Relaxed point defects in LaBiOS2 (P4/nmm)

Each is one defect in a periodic cell, named by the atoms that it adds and removes. Nearby atoms may have rearranged, and its site needn't be the most stable one. Unless it was free, the lattice is the bulk crystal's, which may come from another functional.

One S vacancy (Bi16La16O16S31, charge +2), loosely relaxed in r2SCAN+rVV10:
79
Lattice="8.062 8.062 0 -8.062 8.062 0 0 0 13.9766" pbc="T T T"
O -3.021 3.031 0.028
O -5.022 5.037 0.026
O -1.016 5.041 0.025
O 3.045 5.035 0.018
O -3.018 7.042 0.023
O 1.014 7.048 0
O 5.043 7.041 0.027
O -1.005 9.069 0.003
O 3.035 9.067 0.009
O -3.018 11.095 0.017
O 1.013 11.089 0.005
O -1.01 13.095 0.029
La -7.049 9.068 1.172
La -3.015 9.068 1.248
La -3.017 5.037 1.303
La 1.012 5.033 1.25
La 1.013 9.065 1.259
La 5.042 9.068 1.256
La -3.017 13.1 1.3
La 1.014 13.095 1.253
S -0.983 2.993 2.668
S 3.02 7.05 2.688
S -5.059 7.076 2.665
S -1.005 7.054 2.687
S -5.056 11.056 2.661
S -1.004 11.08 2.686
S 3.017 11.082 2.69
S -0.983 15.139 2.667
Bi 3.075 3.081 5.142
Bi -4.989 6.983 5.147
Bi -1.096 3.05 5.153
Bi 6.969 7.014 5.153
Bi -1.012 7.058 5.176
Bi 2.967 7.051 5.179
Bi -1.011 11.065 5.176
Bi 2.966 11.072 5.181
S -2.99 5.035 5.454
S 1.058 5.039 5.464
S -2.994 9.062 5.467
S 1.037 9.061 5.472
S 5.106 9.06 5.463
S -2.989 13.088 5.452
S 1.058 13.082 5.465
S -7 9.064 5.586
Bi -6.972 9.064 8.216
S 2.86 2.937 8.533
S -1.11 7.028 8.538
S 2.912 7.049 8.54
S -5.199 7.119 8.535
S -1.111 11.094 8.535
S 2.913 11.075 8.542
S -1.103 3.006 8.564
S 6.955 7.051 8.565
Bi -2.934 5.014 8.787
Bi 1.06 5.054 8.807
Bi -2.931 9.064 8.807
Bi 1.082 9.064 8.828
Bi 5.081 9.065 8.813
Bi -2.934 13.122 8.786
Bi 1.063 13.082 8.808
S -3.014 5.037 11.287
S 1.021 4.981 11.303
S -3.063 9.069 11.3
S 1.02 9.069 11.323
S 5.096 9.069 11.309
S -3.015 13.096 11.287
S 1.023 13.15 11.303
La -4.979 6.998 12.747
La -0.996 7.057 12.732
La 3.023 7.059 12.732
La -4.975 11.139 12.748
La -0.993 11.081 12.731
La 3.024 11.078 12.737
La -1.058 15.06 12.747
La -1.056 3.073 12.751
O -0.996 1.003 13.892
O 1.004 3.023 13.915
O -7.049 7.063 13.895
O -5.038 9.067 13.895

One La vacancy (Bi16La15O16S32, charge -3), relaxed in r2SCAN+rVV10:
79
Lattice="8.062 8.062 0 -8.062 8.062 0 0 0 13.9766" pbc="T T T"
O -3.041 3.047 0.03
O -5.015 5.021 0.031
O -1.031 5.056 0.031
O 3.047 5.055 0.03
O -3.006 7.031 0.03
O 1.008 7.048 0.018
O 5.02 7.029 0.031
O -1.012 9.069 0.02
O 3.03 9.069 0.02
O -3.006 11.107 0.03
O 1.008 11.09 0.019
O -1.032 13.081 0.031
La 1.009 4.946 1.237
La -3.115 9.069 1.237
La 1.009 9.069 1.25
La 5.131 9.069 1.237
La 1.008 13.192 1.237
La -3.022 5.038 1.281
La 5.038 5.037 1.281
S -1.021 3.039 2.68
S 3.041 3.042 2.683
S -5.022 7.035 2.683
S -0.993 7.066 2.69
S 3.012 7.067 2.689
S -0.993 11.071 2.69
S 3.013 11.071 2.689
S -1.023 15.097 2.681
Bi -0.999 3.013 5.128
Bi 3.015 3.015 5.13
Bi -5.048 7.06 5.131
Bi 7.063 7.062 5.128
Bi -1.013 7.048 5.166
Bi 3.027 7.049 5.165
Bi -1.014 11.088 5.166
Bi 3.028 11.088 5.165
S -3.015 5.039 5.523
S 1.016 5.049 5.458
S -7.049 9.068 5.502
S -3.01 9.068 5.456
S 1.019 9.069 5.491
S 5.041 9.069 5.457
S -3.015 13.098 5.524
S 1.016 13.089 5.457
S -1.018 3.025 8.534
S 3.02 3.028 8.536
S -5.042 7.049 8.536
S -1.015 7.055 8.493
S 3.013 7.056 8.493
S 7.044 7.052 8.534
S -1.015 11.083 8.494
S 3.013 11.082 8.493
Bi 1.008 1.007 8.786
Bi -3.021 5.039 8.823
Bi 1.009 5.042 8.79
Bi -3.019 9.069 8.789
Bi 1.01 9.07 8.828
Bi 5.039 9.069 8.789
Bi -3.021 13.099 8.823
Bi 1.009 13.097 8.79
S 1.006 1.007 11.26
S -3.025 5.038 11.303
S 5.037 5.038 11.303
S 1.007 5.083 11.259
S -2.982 9.069 11.259
S 1.007 9.069 11.31
S 4.993 9.069 11.259
S 1.006 13.056 11.26
La -0.974 2.988 12.76
La 2.989 2.987 12.76
La -1.02 7.041 12.776
La 3.036 7.041 12.776
La -5.073 7.088 12.76
La 7.089 7.088 12.76
La -1.021 11.097 12.776
La 3.036 11.097 12.776
O 1.007 3.202 13.809
O -4.86 9.069 13.811
O 6.876 9.069 13.811
O 1.007 14.936 13.809

One La vacancy (Bi16La15O16S32, charge -2, atomic moments summing to 0.7 μB), relaxed in r2SCAN+rVV10:
79
Lattice="8.062 8.062 0 -8.062 8.062 0 0 0 13.9766" pbc="T T T"
O -3.04 3.046 0.035
O -5.014 5.02 0.028
O -1.032 5.056 0.028
O 3.048 5.056 0.029
O -3.006 7.03 0.035
O 1.008 7.049 0.015
O 5.022 7.03 0.035
O -1.015 9.069 0.018
O 3.032 9.069 0.018
O -3.006 11.108 0.035
O 1.008 11.089 0.016
O -1.032 13.082 0.029
La 1.009 4.958 1.243
La -3.105 9.069 1.247
La 1.008 9.069 1.249
La 5.12 9.069 1.248
La 1.009 13.18 1.243
La -3.022 5.039 1.288
La -3.022 13.099 1.288
S -1.019 3.035 2.673
S 3.039 3.04 2.677
S -5.024 7.037 2.676
S -0.994 7.059 2.686
S 3.013 7.062 2.686
S -0.994 11.078 2.687
S 3.013 11.076 2.686
S -1.02 15.102 2.673
Bi -1.002 3.016 5.134
Bi 3.014 3.018 5.138
Bi -5.049 7.057 5.138
Bi 7.06 7.06 5.135
Bi -1.016 7.049 5.17
Bi 3.024 7.05 5.169
Bi -1.016 11.088 5.17
Bi 3.024 11.087 5.17
S -3.012 5.041 5.513
S 1.019 5.048 5.456
S -7.047 9.068 5.504
S -3.008 9.069 5.452
S 1.022 9.069 5.487
S 5.045 9.069 5.452
S -3.012 13.096 5.513
S 1.018 13.09 5.455
S -1.021 3.024 8.536
S 3.015 3.028 8.536
S -5.047 7.049 8.536
S -1.02 7.054 8.493
S 3.009 7.055 8.493
S 7.041 7.053 8.536
S -1.019 11.084 8.493
S 3.008 11.083 8.493
Bi -3.019 5.038 8.819
Bi 1.013 5.041 8.787
Bi -7.05 9.069 8.788
Bi -3.014 9.069 8.786
Bi 1.013 9.068 8.824
Bi 5.039 9.069 8.787
Bi -3.019 13.1 8.819
Bi 1.012 13.098 8.788
S 1.004 1.007 11.274
S -3.024 5.036 11.307
S 5.038 5.04 11.308
S 1.007 5.075 11.266
S -2.984 9.069 11.263
S 1.008 9.069 11.31
S 4.996 9.069 11.263
S 1.007 13.063 11.266
La -0.977 2.991 12.755
La -1.018 7.044 12.768
La 3.033 7.044 12.768
La -5.07 7.086 12.755
La 7.085 7.085 12.755
La -5.07 11.052 12.756
La -1.018 11.093 12.769
La 3.033 11.093 12.768
O 1.007 3.204 13.814
O -4.853 9.069 13.811
O 6.87 9.069 13.811
O 1.007 14.934 13.814

One Bi vacancy (Bi15La16O16S32, charge -3), loosely relaxed in r2SCAN+rVV10:
79
Lattice="8.062 8.062 0 -8.062 8.062 0 0 0 13.9766" pbc="T T T"
O 1.008 3.044 0.08
O -5.019 9.07 0.082
O 7.037 9.07 0.08
O 1.007 15.097 0.079
La -3.022 5.04 1.209
La 5.04 5.04 1.209
La 1.009 9.071 1.22
La 1.008 1.008 1.277
La 1.009 5.048 1.255
La -3.016 9.069 1.256
La 5.034 9.07 1.254
La 1.009 13.094 1.255
S -1.026 3.047 2.712
S 3.047 3.047 2.713
S -5.016 7.033 2.714
S -1.001 7.061 2.699
S 3.022 7.062 2.698
S -1 11.082 2.699
S 3.022 11.08 2.698
S -1.026 15.095 2.712
Bi -1.006 3.017 5.228
Bi 2.997 3.009 5.229
Bi 3.025 7.05 5.212
Bi -5.065 7.074 5.23
Bi -1.026 7.051 5.213
Bi 7.057 7.066 5.229
Bi -1.024 11.093 5.212
Bi 3.026 11.094 5.212
S -3.007 5.037 5.438
S 1.02 5.047 5.439
S -7.036 9.073 5.359
S -3.01 9.072 5.442
S 1.02 9.072 5.442
S 5.052 9.073 5.441
S -3.006 13.109 5.438
S 1.02 13.098 5.439
S -1.032 3.055 8.454
S 3.04 3.064 8.455
S -5.011 7.034 8.456
S -1.016 7.078 8.481
S 3.012 7.063 8.481
S -0.992 11.096 8.48
S 3.022 11.076 8.479
S -1.03 15.088 8.454
Bi 1.019 4.885 8.801
Bi -3.023 5.043 8.751
Bi 5.038 5.041 8.752
Bi -3.211 9.059 8.802
Bi 1.01 9.073 8.785
Bi 5.229 9.08 8.803
Bi 0.997 13.253 8.802
S -3.023 5.041 11.291
S 1.01 5.04 11.31
S 5.038 5.039 11.291
S -3.03 9.068 11.31
S 1.008 9.071 11.296
S 5.047 9.073 11.309
S 1.006 13.1 11.31
S -7.051 9.071 11.419
La -0.946 2.965 12.694
La 2.965 2.964 12.696
La -1.021 7.043 12.708
La 3.037 7.043 12.707
La -5.097 7.115 12.695
La 7.113 7.113 12.691
La -1.021 11.098 12.707
La 3.038 11.099 12.707
O -0.998 5.041 13.967
O 3.016 5.041 13.968
O -3.023 7.063 13.968
O 1.009 7.058 13.965
O 5.04 7.063 13.967
O -1.005 9.071 13.966
O 3.023 9.071 13.966
O -3.023 11.077 13.968
O 1.008 11.084 13.965
O 5.041 11.078 13.967
O -0.999 13.1 13.968
O 3.016 13.101 13.968

One Bi vacancy (Bi15La16O16S32, charge -2, atomic moments summing to 0.6 μB), loosely relaxed in r2SCAN+rVV10:
79
Lattice="8.062 8.062 0 -8.062 8.062 0 0 0 13.9766" pbc="T T T"
O -1.002 1.009 0.006
O -3.026 3.025 0.005
O 1.007 3.022 0.005
O -1.007 5.044 0.005
O 3.024 5.044 0.006
O -7.055 7.058 0.007
O -3.02 7.055 0.007
O 5.036 7.055 0.005
O -5.042 9.071 0.007
O -3.02 11.086 0.005
O -1.007 13.097 0.006
O 3.024 13.097 0.007
La 1.008 5.037 1.249
La -3.027 9.071 1.25
La 1.008 9.071 1.234
La 5.044 9.071 1.248
La 1.008 13.104 1.249
La 1.008 1.009 1.268
La -3.022 5.04 1.257
La 5.04 5.04 1.256
S -1.015 3.033 2.701
S 3.032 3.035 2.699
S -5.03 7.046 2.699
S 7.047 7.047 2.701
S -1.001 7.062 2.694
S 3.019 7.063 2.694
S -1.001 11.081 2.694
S 3.019 11.079 2.694
Bi -1.012 3.013 5.226
Bi 2.981 3.005 5.225
Bi -5.08 7.077 5.224
Bi -1.033 7.054 5.209
Bi 3.009 7.054 5.209
Bi 7.051 7.068 5.226
Bi -1.033 11.09 5.209
Bi 3.009 11.089 5.209
S -2.989 5.039 5.434
S 1.037 5.044 5.441
S -7.024 9.073 5.358
S -2.994 9.072 5.442
S 1.04 9.073 5.449
S 5.069 9.073 5.446
S -2.989 13.107 5.434
S 1.037 13.101 5.443
S -1.026 3.046 8.486
S 3.032 3.058 8.482
S -5.021 7.036 8.482
S -1.023 7.079 8.486
S 3.011 7.067 8.488
S -1.005 11.09 8.486
S 3.018 11.077 8.487
S -1.024 15.097 8.487
Bi 1.02 4.899 8.793
Bi -3.02 5.042 8.751
Bi 5.042 5.041 8.751
Bi -3.181 9.06 8.792
Bi 1.011 9.072 8.785
Bi 5.205 9.076 8.795
Bi 1.003 13.237 8.794
S -3.024 5.041 11.296
S 1.011 5.031 11.307
S 5.038 5.04 11.295
S -3.041 9.069 11.307
S 1.008 9.071 11.302
S 5.054 9.072 11.309
S 1.007 13.111 11.308
S 1.008 1.008 11.401
La -1.015 3.033 12.707
La 3.031 3.033 12.709
La -5.031 7.047 12.712
La 7.047 7.047 12.708
La -1.013 7.051 12.71
La 3.029 7.051 12.709
La -1.013 11.091 12.709
La 3.029 11.091 12.71
O 1.008 7.054 13.97
O -1.01 9.071 13.972
O 3.027 9.071 13.972
O 1.008 11.088 13.971

One interstitial O atom (Bi16La16O17S32, charge -2), loosely relaxed in r2SCAN+rVV10:
81
Lattice="8.062 8.062 0 -8.062 8.062 0 0 0 13.9766" pbc="T T T"
O 1.104 3.034 0.034
O -6.958 7.045 0.034
O -4.923 9.07 0.016
O -0.905 1.008 0.057
La -2.902 4.991 1.222
La 1.106 5.061 1.24
La 1.085 9.07 1.238
La 1.105 13.079 1.24
La -2.902 13.15 1.223
La -2.936 9.071 1.251
La 5.142 9.07 1.268
La -6.888 9.07 1.373
S 3.242 3.304 2.501
S -4.82 6.775 2.501
S -0.911 3.009 2.74
S -0.934 7.05 2.653
S 3.092 7.084 2.661
S -0.934 11.091 2.652
S 3.092 11.057 2.661
S -0.911 15.134 2.74
O -6.03 9.071 3.762
Bi -5.305 7.36 4.859
Bi -5.305 10.782 4.859
Bi -1.063 7.043 5.161
Bi 3.015 6.973 5.167
Bi -1.064 11.101 5.162
Bi 3.014 11.168 5.168
Bi -1.142 3.067 5.268
Bi 6.918 7.012 5.269
S -3.218 9.071 5.425
S 4.807 5.023 5.528
S -3.255 5.056 5.527
S 0.778 5.056 5.497
S 0.768 9.068 5.486
S 4.803 9.07 5.508
S 0.78 13.086 5.496
S 0.41 1.008 6.105
S 2.871 3.01 8.494
S -5.191 7.071 8.493
S -1.145 7.068 8.507
S 2.899 7.061 8.52
S -1.146 11.073 8.508
S 2.899 11.08 8.52
S -1.161 3.073 8.6
S 6.901 7.007 8.6
Bi 1.081 5.024 8.784
Bi -2.974 5.063 8.794
Bi -2.966 9.071 8.769
Bi 1.073 9.071 8.763
Bi 5.133 9.071 8.792
Bi -2.972 13.079 8.793
Bi 1.079 13.118 8.784
Bi -6.981 9.071 8.89
S -2.963 5.042 11.3
S 1.079 5.037 11.286
S -2.968 9.07 11.27
S 1.065 9.07 11.271
S 5.117 9.071 11.293
S -2.963 13.1 11.299
S 1.079 13.104 11.286
S -6.97 9.071 11.418
La -0.889 2.993 12.75
La -0.933 7.052 12.704
La 3.109 7.069 12.704
La -0.933 11.089 12.704
La 3.109 11.071 12.704
La -0.889 15.148 12.749
La -4.958 7.053 12.75
La -4.958 11.088 12.751
O -4.947 5 13.931
O -0.901 5.032 13.948
O 3.115 5.079 13.93
O 1.085 7.069 13.948
O -2.92 11.095 13.95
O 1.084 11.071 13.948
O -0.902 13.109 13.948
O -2.928 2.991 13.955
O -2.92 7.046 13.95
O 5.134 7.087 13.954
O -0.937 9.07 13.957
O 3.105 9.07 13.97

One interstitial S atom (Bi16La16O16S33, charge -2), loosely relaxed in r2SCAN+rVV10:
81
Lattice="8.062 8.062 0 -8.062 8.062 0 0 0 13.9766" pbc="T T T"
O -0.943 1.008 0.001
O 1.086 3.047 0.009
O -6.975 7.031 0.008
O -4.924 9.07 0.024
La -2.929 5.013 1.219
La 1.087 5.048 1.234
La -2.929 9.071 1.245
La 1.096 9.071 1.21
La 5.12 9.071 1.238
La -2.93 13.128 1.219
La 1.088 13.092 1.233
La -6.965 9.07 1.252
S -0.983 3.032 2.643
S -4.86 6.922 2.57
S 3.069 7.06 2.632
S 3.069 11.082 2.632
S -4.86 11.22 2.57
S -0.983 15.109 2.643
S -0.936 7.058 2.652
S -0.936 11.084 2.651
S -6.782 9.071 4.31
Bi -5.136 7.158 5.041
Bi -5.136 10.985 5.04
Bi 3.009 7.025 5.14
Bi 3.01 11.117 5.139
Bi -1.096 3.11 5.192
Bi 6.967 6.97 5.192
Bi -1.023 7.05 5.152
Bi -1.025 11.091 5.151
S 0.898 4.987 5.423
S -3.067 9.07 5.396
S 4.751 9.07 5.353
S 0.898 13.153 5.423
S -3.164 5.03 5.47
S 4.899 5.049 5.469
S 0.85 9.07 5.451
S -0.377 1.009 6.763
S 2.846 2.984 8.452
S -5.216 7.096 8.451
S -1.091 7.11 8.495
S 3.01 7.072 8.485
S -1.09 11.032 8.495
S 3.01 11.07 8.484
S -1.147 3.341 8.62
Bi 5.408 9.071 8.575
S -1.147 14.801 8.62
Bi -2.981 5.126 8.834
Bi 1.102 5.068 8.759
Bi -2.907 9.071 8.76
Bi 1.209 9.071 8.763
Bi -2.981 13.016 8.833
Bi 1.103 13.075 8.759
Bi -6.901 9.07 9.014
S 5.217 9.07 11.147
S 1.097 5.039 11.269
S -2.97 5.086 11.338
S -2.962 9.07 11.268
S 1.098 9.07 11.267
S -2.971 13.056 11.338
S 1.098 13.102 11.269
S -6.942 9.07 11.537
La -0.924 3.013 12.711
La -4.954 7.053 12.747
La -0.928 7.055 12.699
La 3.114 7.061 12.678
La -4.955 11.086 12.748
La -0.928 11.086 12.698
La 3.115 11.079 12.678
La -0.925 15.127 12.71
O -2.947 3.009 13.93
O -4.959 5.014 13.946
O -0.919 5.046 13.942
O 3.103 5.064 13.946
O 1.091 7.062 13.935
O 5.114 7.07 13.929
O -0.922 9.071 13.948
O 3.108 9.07 13.928
O 1.091 11.079 13.935
O -0.919 13.094 13.943
O -2.924 7.056 13.962
O -2.924 11.085 13.962

One interstitial La atom (Bi16La17O16S32, charge +3), relaxed in r2SCAN+rVV10:
81
Lattice="8.062 8.062 0 -8.062 8.062 0 0 0 13.9766" pbc="T T T"
La -7.024 9.069 0.63
La -2.98 5.041 1.209
La 1.057 5.032 1.184
La -2.98 9.069 1.183
La 1.053 9.069 1.23
La 5.089 9.07 1.186
La -2.981 13.098 1.209
La 1.057 13.106 1.184
S 3.083 7.052 2.646
S 3.082 11.087 2.646
S -0.966 7.03 2.654
S -0.967 11.11 2.655
S -0.778 2.857 2.819
S -5.016 7.08 2.772
S -5.015 11.059 2.772
S -0.778 15.282 2.819
La -6.793 9.07 3.607
Bi -0.935 7.075 5.131
Bi 3.009 7.11 5.12
Bi 3.008 11.029 5.121
Bi -0.935 11.065 5.132
Bi -1.095 3.126 5.398
S -3.169 5.034 5.437
S 4.893 5.044 5.437
Bi -4.886 6.916 5.447
S 0.89 9.07 5.432
S 4.85 9.071 5.441
Bi -4.885 11.224 5.448
Bi -1.094 15.014 5.398
S 0.831 5.009 5.506
S -3.214 9.07 5.499
S 0.83 13.132 5.506
S 0.502 1.008 6.112
S 2.914 3.016 8.513
S -1.124 3.054 8.533
S -1.11 7.033 8.459
S 6.938 7.024 8.534
S -5.148 7.062 8.513
S 2.925 7.074 8.455
S -1.111 11.107 8.46
S 2.925 11.066 8.454
Bi -2.956 5.037 8.801
Bi 1.06 5.096 8.792
Bi -2.903 9.07 8.792
Bi 1.084 9.07 8.812
Bi 5.055 9.07 8.779
Bi 1.06 13.044 8.792
Bi -2.956 13.103 8.801
Bi -6.964 9.07 8.987
S -2.985 5.045 11.281
S 1.051 5.068 11.273
S -2.954 9.07 11.274
S 1.054 9.07 11.295
S 5.048 9.069 11.259
S -2.985 13.094 11.281
S 1.051 13.072 11.274
S -7 9.069 11.442
La -1.039 3.099 12.587
La -4.925 6.985 12.596
La -4.925 11.154 12.596
La -1.039 15.04 12.587
La -0.952 7.064 12.702
La 3.057 7.066 12.7
La -0.952 11.075 12.702
La 3.057 11.073 12.7
O 1.047 3.099 13.786
O -4.918 9.069 13.797
O 7.021 9.069 13.777
O 1.047 15.039 13.786
O -4.979 5.039 13.949
O 3.083 5.038 13.949
O -2.973 3.032 13.956
O -0.975 5.033 13.956
O -2.979 7.039 13.951
O 5.089 7.044 13.956
O 1.053 7.051 13.962
O -0.963 9.069 13.963
O 3.075 9.069 13.962
O -2.979 11.1 13.951
O 1.053 11.088 13.962
O -0.975 13.106 13.956

One interstitial La atom (Bi16La17O16S32, charge +2, atomic moments summing to 0.7 μB), relaxed in r2SCAN+rVV10:
81
Lattice="8.062 8.062 0 -8.062 8.062 0 0 0 13.9766" pbc="T T T"
La -7.008 9.069 0.656
La -2.975 5.041 1.216
La 1.062 5.032 1.194
La -2.977 9.069 1.189
La 1.06 9.07 1.236
La 5.093 9.07 1.192
La -2.976 13.098 1.217
La 1.062 13.106 1.194
S -0.957 7.035 2.647
S 3.087 7.05 2.638
S -0.957 11.105 2.646
S 3.088 11.091 2.637
S -0.822 2.89 2.797
S -5.032 7.131 2.755
S -5.032 11.009 2.755
S -0.823 15.249 2.797
La -6.915 9.069 3.647
Bi -0.902 7.062 5.135
Bi 3.042 7.088 5.127
Bi -0.902 11.078 5.135
Bi 3.041 11.053 5.127
Bi -1.114 3.176 5.407
S -3.196 5.045 5.445
S 4.866 5.032 5.444
Bi -4.875 7.044 5.41
S 0.892 9.07 5.438
Bi -4.875 11.096 5.411
Bi -1.114 14.963 5.407
S 0.877 5.035 5.495
S -3.1 9.07 5.531
S 4.875 9.07 5.454
S 0.877 13.105 5.495
S 0.366 1.008 6.143
S 2.895 3.003 8.512
S -1.117 7.037 8.467
S -5.167 7.075 8.512
S 2.919 7.076 8.461
S -1.117 11.102 8.467
S 2.919 11.064 8.461
S -1.146 3.077 8.551
S 6.915 7.002 8.551
Bi -2.97 5.049 8.791
Bi 1.064 5.088 8.774
Bi -2.905 9.07 8.793
Bi 1.084 9.069 8.802
Bi 5.065 9.07 8.763
Bi -2.97 13.09 8.791
Bi 1.064 13.052 8.774
Bi -6.977 9.07 8.972
S -2.985 5.047 11.279
S 1.054 5.067 11.263
S -2.948 9.07 11.278
S 1.055 9.07 11.291
S 5.051 9.069 11.252
S -2.985 13.092 11.279
S 1.052 13.073 11.263
S -6.997 9.07 11.441
La -1.031 3.095 12.594
La -4.922 6.985 12.6
La -4.922 11.154 12.6
La -1.031 15.044 12.594
La -0.947 7.062 12.704
La 3.062 7.064 12.701
La -0.948 11.077 12.704
La 3.062 11.075 12.701
O 1.053 3.098 13.793
O -4.912 9.069 13.793
O 7.03 9.069 13.788
O 1.053 15.04 13.792
O -2.97 3.034 13.95
O -2.973 7.038 13.949
O -2.974 11.101 13.95
O -4.975 5.04 13.95
O -0.969 5.033 13.955
O 3.087 5.037 13.951
O 1.058 7.049 13.959
O 5.092 7.043 13.95
O -0.957 9.069 13.961
O 3.078 9.07 13.958
O 1.058 11.09 13.959
O -0.97 13.106 13.956

One interstitial Bi atom (Bi17La16O16S32, charge +5), loosely relaxed in r2SCAN+rVV10:
81
Lattice="8.062 8.062 0 -8.062 8.062 0 0 0 13.9766" pbc="T T T"
O -5.039 9.036 0.027
La 0.885 0.925 1.019
La -2.886 8.987 0.969
La -3.005 4.985 1.138
La 0.939 5.012 1.058
La 0.994 9.049 1.143
La 5.054 9.047 1.144
La 0.981 13.044 1.142
La -2.958 13.076 1.06
S -0.928 2.982 2.634
S -1.018 7.008 2.592
S 3.011 11.035 2.582
S -1.029 15.066 2.621
S -1.145 11.045 2.661
S 3.001 6.425 2.95
S -5.035 7.064 2.855
S 3.015 4.346 3.139
Bi -4.925 9.462 3.588
Bi -1.08 3.02 5.104
Bi -1.108 7.079 5.05
Bi 7.017 7.094 5.088
Bi 2.96 11.003 5.053
Bi -1.091 11.124 5.142
S 1.064 9.047 5.297
S 5.199 9.082 5.338
S -2.949 5.019 5.378
S 1.083 12.989 5.401
S -3.097 9.09 5.451
S -6.71 9.175 5.471
Bi 2.921 7.186 5.577
Bi -5.103 6.7 5.661
S -2.857 13.205 5.703
S 1.044 5.258 5.848
Bi 2.964 3.541 6.019
S -5.129 6.98 8.444
S 2.946 11.07 8.396
S -1.026 3.012 8.474
S -1.127 7.064 8.463
S 2.962 7.056 8.495
S 7.03 7.108 8.49
S -1.11 11.054 8.486
S 2.932 3.143 8.642
Bi 1.051 9.101 8.747
Bi 0.958 0.972 8.816
Bi -2.985 4.974 8.767
Bi -2.946 9.04 8.828
Bi 5.075 9.087 8.762
Bi 1.032 13.005 8.773
Bi 0.915 5.114 8.925
Bi -2.89 13.158 8.878
S -3.047 5.009 11.232
S 1.037 9.043 11.215
S 5.019 9.044 11.229
S 1.044 13.067 11.241
S -7.033 9.036 11.267
S -3.044 9.035 11.278
S -3.032 13.072 11.328
S 1.026 5.009 11.372
La -1.043 2.996 12.572
La -0.986 6.999 12.553
La -0.973 11.068 12.555
La -1.028 15.066 12.565
La -5.042 6.998 12.655
La 3.025 7.037 12.658
La 3.023 11.046 12.655
La -5.038 11.053 12.668
O -1.052 4.998 13.835
O -3 6.996 13.844
O -0.953 9.034 13.796
O 7.013 9.03 13.82
O -0.963 13.062 13.836
O 0.98 2.963 13.884
O 3.023 5 13.907
O 0.997 7.047 13.899
O 5.048 7.046 13.896
O -2.991 11.036 13.866
O 0.998 11.045 13.898
O 5.041 11.044 13.897
O 3.019 13.078 13.942
O 0.985 15.066 13.867
O 3.021 9.028 13.963

One interstitial Bi atom (Bi17La16O16S32, charge +3), loosely relaxed in r2SCAN+rVV10:
81
Lattice="8.062 8.062 0 -8.062 8.062 0 0 0 13.9766" pbc="T T T"
La 0.92 1.011 0.599
La -3.02 5.037 1.209
La 1 5.031 1.182
La -3.032 9.07 1.194
La 1.005 9.071 1.241
La 5.036 9.07 1.173
La -3.018 13.103 1.21
La 1.001 13.109 1.182
S -1.006 7.037 2.668
S 3.048 7.038 2.653
S -1.005 11.103 2.67
S 3.048 11.103 2.653
S -0.864 2.918 2.793
S -0.864 15.219 2.795
S -5.029 7.103 2.898
S -5.033 11.031 2.895
Bi -6.79 9.061 3.508
Bi -0.94 7.085 5.145
Bi 3.007 7.081 5.131
Bi -0.938 11.055 5.147
Bi 3.007 11.059 5.13
Bi -1.07 3.093 5.357
S -2.977 5.009 5.447
S 1.031 9.069 5.42
S -2.978 13.127 5.446
Bi -1.072 15.045 5.361
S 1.07 5.022 5.493
Bi -4.854 6.898 5.539
S -2.994 9.064 5.533
S 5.11 9.067 5.461
Bi -4.859 11.24 5.533
S 1.069 13.111 5.494
S -6.972 9.065 6.012
S -0.988 3.008 8.54
S -5.015 7.045 8.539
S -1.004 7.049 8.472
S 3.028 7.052 8.461
S -5.017 11.093 8.54
S -1.004 11.091 8.473
S 3.028 11.089 8.461
S -0.989 15.131 8.539
Bi -3.01 5.026 8.789
Bi 1.002 5.095 8.781
Bi 5.05 5.052 8.789
Bi -2.95 9.07 8.803
Bi 1.018 9.07 8.805
Bi 4.978 9.07 8.765
Bi 1.001 13.045 8.782
Bi 0.979 1.009 8.964
S 4.982 9.069 11.245
S 5.02 5.025 11.27
S -3.043 5.056 11.271
S 1.005 5.077 11.264
S -3.001 9.07 11.288
S 1.003 9.07 11.289
S 1.006 13.065 11.264
S 1.002 1.009 11.396
La -1.101 3.11 12.552
La 3.081 3.084 12.606
La -4.983 6.998 12.607
La 6.965 6.969 12.553
La -1.004 7.07 12.704
La 3.005 7.062 12.7
La -1.005 11.07 12.702
La 3.004 11.079 12.7
O 6.928 9.071 13.717
O 0.98 3.111 13.762
O -4.991 9.072 13.822
O 0.98 15.033 13.766
O -3.026 3.044 13.945
O -1.03 5.039 13.945
O 5.038 7.034 13.945
O -1.029 13.101 13.945
O 3.033 5.028 13.965
O -5.03 5.051 13.964
O -3.034 7.045 13.964
O 1.004 7.051 13.965
O -1.012 9.07 13.971
O 3.022 9.07 13.962
O -3.033 11.096 13.964
O 1.003 11.089 13.965
